Relaxed surfaces of CdSnSbAs (Cc)

Miller indices refer to the conventional cell with roughly a = 9.1 Å, b = 9.1 Å, c = 7.7 Å, beta = 125.6°. A slab's termination, or an adsorbate's site, needn't be the most stable one. Unless it was free, the lattice is the bulk crystal's, which may come from another functional.

A (110) slab (6 As, 6 Cd, 6 Sb and 6 Sn atoms), relaxed in r2SCAN+rVV10 with the first 10 atoms held:
24
Lattice="6.2536 0 0 -3.0603 6.8555 0 0 0 30.2965" pbc="T T F"
Sb 2.326 5.185 11.917
Cd 3.853 3.036 12.785
As 2.264 1.039 13.351
Sn 0.653 5.844 14.025
As -0.788 3.787 14.711
Sn 0.73 1.768 15.324
Sb 2.33 6.507 16.135
Cd 4.065 4.449 16.817
Sb 2.32 2.391 17.512
Cd 3.848 0.242 18.379
As 1.973 3.792 7.508
Sn 3.85 1.809 7.863
Cd 3.769 5.486 8.031
As -0.645 6.771 9.203
Sn 0.706 4.53 9.695
Sb -1.071 2.479 10.369
Cd 0.764 0.535 11.193
As -0.882 5.126 18.956
Sn 0.631 3.13 19.637
As 5.501 1.024 20.403
Sn -2.228 5.802 21.097
Sb 2 3.949 21.991
Cd 3.524 1.336 22.136
Sb -0.19 5.646 23.154

A (110) slab (12 As, 12 Cd, 12 Sb and 12 Sn atoms), relaxed in r2SCAN+rVV10 with the first 24 atoms held:
48
Lattice="7.5076 0 0 -2.4092 11.4208 0 0 0 31.164" pbc="T T F"
Sb 5.132 5.497 11.408
Sb 0.173 11.207 11.408
Cd 2.546 4.751 12.09
Cd 5.095 10.461 12.09
Sb 6.336 1.473 12.785
Sb 1.378 7.184 12.785
Cd 3.75 0.954 13.652
Cd -1.208 6.665 13.652
As 2.575 3.219 14.218
As 5.124 8.93 14.218
Sn 0.112 2.732 14.893
Sn 2.661 8.443 14.893
As 6.328 4.886 15.579
As 1.37 10.597 15.579
Sn 3.866 4.323 16.191
Sn -1.093 10.034 16.191
Sb 0.033 0.93 17.003
Sb 2.582 6.641 17.003
Cd 4.955 0.185 17.685
Cd -0.003 5.895 17.685
Sb 3.787 2.617 18.379
Sb -1.171 8.327 18.379
Cd 1.201 2.098 19.247
Cd 3.75 7.809 19.247
Sb 4.41 4.892 7.254
As 0.365 7.787 8.322
Cd 1.867 5.588 8.416
Cd 6.089 0.152 8.62
As 4.753 2.455 8.619
Sn 2.216 1.277 8.954
Sn 5.446 6.965 9.051
As 4 9.273 9.854
As 1.353 3.566 10.025
Sn 1.416 8.841 10.499
Sn 6.375 3.206 10.605
As -0.016 4.391 19.797
As 2.737 10.164 19.856
Sn 0.293 9.558 20.497
Sn 5.07 3.842 20.556
As 1.353 0.286 21.18
As 3.567 5.945 21.286
Sn 0.992 5.433 21.96
Sn 4.107 10.746 22.085
Cd 5.008 7.786 22.471
Sb 5.434 2.047 22.78
Sb 0.238 8.022 22.886
Cd 2.381 1.943 22.978
Sb 0.213 3.497 23.99

A (010) slab (6 As, 6 Cd, 6 Sb and 6 Sn atoms), relaxed in r2SCAN+rVV10:
24
Lattice="7.5076 0 0 -2.4092 7.2217 0 0 0 25.5981" pbc="T T F"
As 6.364 0.997 6.707
Sb 1.535 4.525 6.951
Sn 4.236 0.014 7.615
Cd -0.975 3.396 7.742
Cd 7.293 0.102 9.04
Sb 2.429 0.97 9.496
Sn 2.571 3.782 9.456
As 5.044 4.691 9.484
Sb 6.282 1.061 11.56
Sn -1.191 3.869 11.646
As 1.312 4.643 11.61
Cd 3.694 0.041 11.868
Cd 2.489 3.652 13.731
Sn 0.013 0.258 13.952
As 2.517 1.032 13.988
Sb 5.077 4.672 14.038
Sn 3.775 0.171 16.142
As 6.249 1.08 16.114
Sb 1.224 4.581 16.102
Cd 6.089 3.713 16.558
Cd -2.18 7.007 17.856
Sn 3.031 3.625 17.983
Sb 2.739 0.914 18.647
As 5.159 4.608 18.892

A (20-1) slab (6 As, 6 Cd, 6 Sb and 6 Sn atoms), relaxed in r2SCAN+rVV10 with the first 8 atoms held:
24
Lattice="7.5627 0 0 -2.3871 7.1761 0 0 0 25.6286" pbc="T T F"
Sn 5.752 2.572 11.61
As 3.279 1.763 11.698
Sb -1.701 5.339 11.688
Cd 0.902 6.327 11.809
Sn 2.09 2.681 13.819
Sb -0.501 1.704 13.898
As 2.077 5.283 13.908
Cd 4.558 6.099 14.019
Sb 3.014 1.944 6.703
As 5.676 5.53 7.104
Sn 0.432 6.578 7.635
Cd 5.413 2.941 7.742
Cd 2.08 2.362 9.375
Sn 4.585 6.308 9.352
As -0.533 1.758 9.46
Sb 2.009 5.216 9.469
Sb 3.355 1.695 16.106
Sn 0.801 6.076 16.081
As -1.68 5.167 16.162
Cd 6.039 2.497 16.436
Sn 4.431 6.509 17.84
Cd 1.576 2.708 17.962
Sb 1.933 5.439 18.586
As 6.929 1.657 18.814

A (010) slab (6 As, 6 Cd, 6 Sb and 6 Sn atoms), relaxed in r2SCAN+rVV10:
24
Lattice="7.5076 0 0 -2.4092 7.2217 0 0 0 25.6979" pbc="T T F"
Sb 2.697 0.963 6.668
As 5.182 4.486 7.161
Cd -2.03 7.068 7.719
Sn 2.86 3.461 7.76
Cd 3.515 0.206 9.288
Sn -1.128 3.8 9.393
As 1.325 4.742 9.41
Sb 6.201 1.013 9.593
As 2.477 1.029 11.612
Cd 2.48 3.675 11.574
Sb 5.092 4.638 11.761
Sn 0.005 0.216 11.934
Sn 3.759 0.216 13.764
Sb 1.339 4.638 13.937
As 6.231 1.029 14.086
Cd 6.234 3.675 14.124
Sb 2.447 1.013 16.105
Sn 2.625 3.8 16.305
As 5.079 4.742 16.288
Cd 7.268 0.206 16.41
Sn -0.894 3.461 17.938
Cd 1.724 7.068 17.979
As 1.428 4.486 18.537
Sb 6.451 0.963 19.03

A (31-1) slab (8 As, 8 Cd, 8 Sb and 8 Sn atoms), relaxed in r2SCAN+rVV10 with the first 13 atoms held:
32
Lattice="7.5627 0 0 -0.2533 11.601 0 0 0 25.9189" pbc="T T F"
Sb 0.507 6.666 10.792
Sn 1.911 1.677 11.041
Sb 6.882 2.55 11.486
Sn 0.398 9.255 11.773
As 5.487 9.969 12.164
Cd 6.766 5.076 12.658
As 4.285 5.872 12.866
Cd 5.75 0.741 13.261
Sb 3.147 1.7 13.526
Sn 4.298 8.312 13.775
Sb 1.706 9.185 14.22
Sn 3.038 4.289 14.507
As 0.565 5.003 14.897
As 6.593 4.105 7.216
Cd 1.392 3.589 7.983
Sb 3.908 7.502 8.161
Sb 6.825 11.304 8.197
Sn 6.283 6.279 8.662
Sn 5.823 2.209 8.951
As 3.378 3.231 9.507
Cd 4.873 9.697 9.585
As 1.343 10.897 9.856
Cd 3.287 5.875 10.425
Cd 1.839 0.101 15.51
As 6.927 1.047 15.637
Cd 0.028 7.43 15.553
Sb 5.104 8.17 16.511
Sn 4.999 10.992 16.655
Sn 7.146 3.454 16.898
Sb 4.475 4.698 16.921
Cd 3.454 2.316 17.648
As 2.813 11.439 17.896

A (11-1) slab (12 As, 12 Cd, 12 Sb and 12 Sn atoms), relaxed in r2SCAN+rVV10 with the first 24 atoms held:
48
Lattice="7.5627 0 0 -2.4925 11.4333 0 0 0 31.0234" pbc="T T F"
Sb 5.756 5.232 11.897
Sb 0.729 10.949 11.897
Cd 5.824 0.049 12.738
Cd 0.796 5.766 12.738
As 1.971 3.481 13.262
As 4.507 9.198 13.262
Cd 4.453 3.912 13.963
Cd -0.575 9.629 13.963
As 5.814 1.792 14.687
As 0.787 7.508 14.687
Sn 0.725 2.373 15.256
Sn 3.26 8.09 15.256
Sb 2.034 0.053 16.036
Sb 4.569 5.77 16.036
Sn 4.625 0.734 16.742
Sn -0.402 6.451 16.742
Sb 0.834 4.068 17.445
Sb 3.369 9.784 17.445
Cd 3.437 4.601 18.286
Cd -1.591 10.317 18.286
As 4.612 2.316 18.81
As -0.416 8.033 18.81
Cd -0.469 2.747 19.511
Cd 2.066 8.464 19.511
As -0.723 4.33 7.369
As 3.74 0.223 7.778
Cd -1.447 6.656 8.016
Cd 1.581 4.667 8.609
Cd 3.657 10.905 8.585
As 3.374 2.546 8.896
As 5.508 8.925 9.033
Sn 0.548 9.645 9.452
Sn 5.753 3.546 9.63
Sb 1.848 6.992 10.255
Sb 7.072 1.253 10.512
Sn 4.448 7.639 11.148
Sn 2.12 1.921 11.163
As 3.39 6.367 20.233
As 0.921 0.58 20.317
Sn 3.425 1.179 20.838
Sn 5.887 6.839 20.883
Sb 2.578 10.413 21.502
Sn 2.176 4.647 21.73
Sb -0.834 4.289 21.909
Sn 5.015 11.316 22.764
Sb 4.192 3.08 22.878
Cd 0.556 9.284 22.869
Sb 5.604 8.431 23.227

A (001) slab (12 As, 12 Cd, 12 Sb and 12 Sn atoms), relaxed in r2SCAN+rVV10 with the first 28 atoms held:
48
Lattice="6.2536 0 0 0.011 12.5071 0 0 0 32.7823" pbc="T T F"
Cd 0.877 0.869 11.79
Sn 3.718 3.99 11.791
Cd 0.883 7.123 11.79
Sn 3.724 10.244 11.791
Sb 5.396 2.399 13.326
As 2.27 5.509 13.323
Sb 5.401 8.652 13.326
As 2.275 11.763 13.323
Cd 3.853 0.655 14.857
Sn 0.736 4.07 14.857
Cd 3.859 6.908 14.857
Sn 0.741 10.324 14.857
Sb 2.326 2.391 16.393
As 5.471 5.52 16.39
Sb 2.331 8.645 16.393
As 5.476 11.774 16.39
Sn 0.653 0.8 17.924
Cd 4.071 3.932 17.923
Sn 0.658 7.053 17.924
Cd 4.076 10.186 17.923
As 5.457 2.319 19.456
Sb 2.335 5.462 19.459
As 5.463 8.573 19.456
Sb 2.341 11.715 19.459
Sn 3.923 0.88 20.99
Cd 0.793 3.718 20.99
Sn 3.929 7.133 20.99
Cd 0.799 9.971 20.99
Sb 1.632 0.029 6.881
As 5.883 1.818 7.002
Sn 3.857 0.923 8.522
Cd 1.251 10.565 8.81
Cd 0.396 3.403 8.904
Sn 4.706 8.086 8.889
Sb 5.356 5.593 10.092
As 2.421 2.386 10.226
As 2.415 8.634 10.163
Sb 5.387 11.76 10.214
As 2.43 2.28 22.571
Sb 5.384 5.402 22.552
Sb 5.372 11.579 22.63
As 2.396 8.522 22.652
Sn 2.869 10.825 23.832
Cd 0.468 1.139 23.939
Cd 1.282 6.485 23.939
Sn 3.805 3.808 24.261
As 1.856 4.769 25.808
Sb 6.092 2.989 25.901

A (010) slab (10 As, 10 Cd, 10 Sb and 10 Sn atoms), relaxed in r2SCAN+rVV10 with the first 16 atoms held:
40
Lattice="7.5076 0 0 -2.4092 7.2217 0 0 0 34.4459" pbc="T T F"
Cd 2.546 3.607 13.776
As 2.575 0.99 13.935
Sb 5.132 4.607 13.922
Sn 0.112 0.159 13.984
Sn 3.866 0.159 16.038
As 6.328 0.99 16.087
Sb 1.378 4.607 16.1
Cd 6.3 3.607 16.246
Cd 5.095 7.218 18.2
Sb 2.582 0.996 18.346
Sn 2.661 3.77 18.408
As 5.124 4.6 18.359
Sb 6.336 0.996 20.523
Sn -1.093 3.77 20.462
As 1.37 4.6 20.511
Cd 1.341 7.218 20.67
As 6.473 0.902 6.697
Sb 1.634 4.456 6.932
Sn 1.921 7.165 7.594
Cd -0.876 3.312 7.693
Cd 7.38 0.037 9.053
Sn 2.671 3.721 9.441
As 5.147 4.617 9.423
Sb 2.521 0.91 9.467
Sb 6.385 0.984 11.583
Sn -1.085 3.795 11.575
As 1.414 4.574 11.603
Cd 1.376 7.2 11.827
Cd 2.58 3.589 22.619
As 2.619 0.963 22.843
Sn 0.12 0.184 22.871
Sb 5.18 4.595 22.863
Sn 3.876 0.11 25.005
As 6.352 1.006 25.023
Sb 1.316 4.521 24.979
Cd 6.175 3.648 25.393
Cd -2.08 6.923 26.753
Sn 3.126 3.554 26.852
Sb 2.839 0.845 27.514
As 5.269 4.513 27.749
